Relaxed point defects in BiVO4 (I41/amd)

Each is one defect in a periodic cell, named by the atoms that it adds and removes. Nearby atoms may have rearranged, and its site needn't be the most stable one. Unless it was free, the lattice is the bulk crystal's, which may come from another functional.

One V vacancy (Bi12O48V11, net moment 1 μB), relaxed in r2SCAN:
71
Lattice="-7.3032 7.3032 0 3.6516 -3.6516 -9.6621 -18.2581 3.6516 3.2207" pbc="T T T"
V -0.054 -1.811 -8.815
Bi -3.726 1.735 -8.849
O -3.718 -0.563 -8.309
O -7.353 -0.394 -7.912
O -0.06 -0.484 -7.737
O -7.313 4.182 -7.729
Bi -7.36 1.811 -7.231
V -10.966 5.423 -7.226
O -12.286 1.85 -6.737
O -9.653 1.797 -6.705
O -5.009 1.793 -6.724
O -2.367 1.809 -6.677
O -19.624 5.429 -6.13
O -16.984 5.441 -6.132
O -12.263 5.395 -6.141
O -9.61 5.464 -6.13
V -10.978 1.822 -5.626
V -3.705 1.801 -5.609
Bi -14.652 5.292 -5.586
Bi -7.512 5.523 -5.558
O -14.695 3.263 -5.241
O -14.513 0.459 -5.104
O -7.305 0.633 -5.112
O -7.397 3.246 -5.035
O -10.989 0.494 -4.547
O -3.706 0.471 -4.526
O -10.949 3.142 -4.538
O -3.741 3.111 -4.507
V -7.364 1.889 -4.007
Bi -18.312 5.472 -3.955
Bi -11.028 5.454 -3.96
O -14.814 0.919 -3.806
O -15.958 5.444 -3.477
O -13.303 5.418 -3.473
O -8.62 5.522 -3.545
O -5.973 5.497 -3.418
O -13.819 1.527 -3.249
O -8.721 1.783 -2.914
O -6.061 1.849 -2.878
Bi -10.846 1.788 -2.419
Bi -3.624 1.793 -2.412
V -14.637 5.414 -2.392
V -7.322 5.461 -2.367
O -18.356 4.178 -1.871
O -10.949 4.153 -1.88
O -18.247 6.82 -1.901
O -10.977 6.785 -1.894
O -14.658 4.083 -1.318
O -7.36 4.097 -1.316
O -14.624 6.742 -1.307
O -7.339 6.716 -1.251
Bi -7.27 1.783 -0.818
V -18.303 5.51 -0.768
V -10.975 5.475 -0.782
Bi -21.935 9.109 -0.608
O -9.737 1.844 -0.382
O -12.397 1.848 -0.312
O -2.403 1.841 -0.271
O -5.047 1.814 -0.226
O -16.947 5.489 0.241
O -19.662 5.562 0.243
O -12.303 5.495 0.282
O -9.651 5.499 0.303
V -11.039 1.899 0.752
Bi -14.715 5.466 0.82
O -14.643 3.103 1.339
O -21.928 7.786 1.339
O -14.628 7.757 1.355
O -18.3 7.905 1.853
V -21.952 9.094 2.472
Bi -18.306 5.678 2.757
